Relaxed structures: FeRh2Sb

In FeRh2Sb, every Rh atom was replaced by Co, Pt or Au. Each began in the structure of FeRh2Sb, and the atoms and the lattice relaxed within its symmetry.

FeRh2Sb (I4/mmm), spin-polarized, relaxed in PBEsol:
{"group": "I4/mmm", "cell": {"a": 3.986, "c": 7.301}, "sites": [["Fe", "2a", 0, 0, 0], ["Rh", "4d", 0, 0.5, 0.25], ["Sb", "2b", 0, 0, 0.5]]}

FeRh2Sb (I4/mmm), spin-polarized, relaxed in HSE12s:
{"group": "I4/mmm", "cell": {"a": 4.127, "c": 7.023}, "sites": [["Fe", "2a", 0, 0, 0], ["Rh", "4d", 0, 0.5, 0.25], ["Sb", "2b", 0, 0, 0.5]]}

FePt2Sb (I4/mmm), spin-polarized, unstable to distortion according to a learned potential, relaxed in r2SCAN:
{"group": "I4/mmm", "cell": {"a": 3.96, "c": 8.198}, "sites": [["Fe", "2a", 0, 0, 0], ["Pt", "4d", 0, 0.5, 0.25], ["Sb", "2b", 0, 0, 0.5]]}

FePt2Sb (I4/mmm), spin-polarized, unstable to distortion according to a learned potential, relaxed in HSE06 (doubtful):
{"group": "I4/mmm", "cell": {"a": 4.151, "c": 7.672}, "sites": [["Fe", "2a", 0, 0, 0], ["Pt", "4d", 0, 0.5, 0.25], ["Sb", "2b", 0, 0, 0.5]]}

FeAu2Sb (I4/mmm), spin-polarized, not the ground state, unstable to distortion according to a learned potential, relaxed in r2SCAN:
{"group": "I4/mmm", "cell": {"a": 4.041, "c": 8.937}, "sites": [["Au", "4d", 0, 0.5, 0.25], ["Fe", "2a", 0, 0, 0], ["Sb", "2b", 0, 0, 0.5]]}

FeAu2Sb (I4/mmm), spin-polarized, not the ground state, unstable to distortion according to a learned potential, relaxed in HSE06 (doubtful):
{"group": "I4/mmm", "cell": {"a": 4.084, "c": 8.939}, "sites": [["Au", "4d", 0, 0.5, 0.25], ["Fe", "2a", 0, 0, 0], ["Sb", "2b", 0, 0, 0.5]]}

FeAu2Sb (I4/mmm), spin-polarized, not the ground state, unstable to distortion according to a learned potential, relaxed in HSE12s (doubtful):
{"group": "I4/mmm", "cell": {"a": 4.151, "c": 8.804}, "sites": [["Au", "4d", 0, 0.5, 0.25], ["Fe", "2a", 0, 0, 0], ["Sb", "2b", 0, 0, 0.5]]}

FePt2Sb (I4/mmm), held on the lattice of FeRh2Sb, spin-polarized, relaxed in PBEsol:
{"group": "I4/mmm", "cell": {"a": 3.986, "c": 7.301}, "sites": [["Fe", "2a", 0, 0, 0], ["Pt", "4d", 0, 0.5, 0.25], ["Sb", "2b", 0, 0, 0.5]]}

FePt2Sb (I4/mmm), held on the lattice of FeRh2Sb, spin-polarized, relaxed in r2SCAN:
{"group": "I4/mmm", "cell": {"a": 4.03, "c": 7.323}, "sites": [["Fe", "2a", 0, 0, 0], ["Pt", "4d", 0, 0.5, 0.25], ["Sb", "2b", 0, 0, 0.5]]}

FePt2Sb (I4/mmm), held on the lattice of FeRh2Sb, spin-polarized, relaxed in HSE06 (doubtful):
{"group": "I4/mmm", "cell": {"a": 4.096, "c": 7.104}, "sites": [["Fe", "2a", 0, 0, 0], ["Pt", "4d", 0, 0.5, 0.25], ["Sb", "2b", 0, 0, 0.5]]}

FePt2Sb (I4/mmm), held on the lattice of FeRh2Sb, spin-polarized, relaxed in HSE12s (doubtful):
{"group": "I4/mmm", "cell": {"a": 4.127, "c": 7.023}, "sites": [["Fe", "2a", 0, 0, 0], ["Pt", "4d", 0, 0.5, 0.25], ["Sb", "2b", 0, 0, 0.5]]}
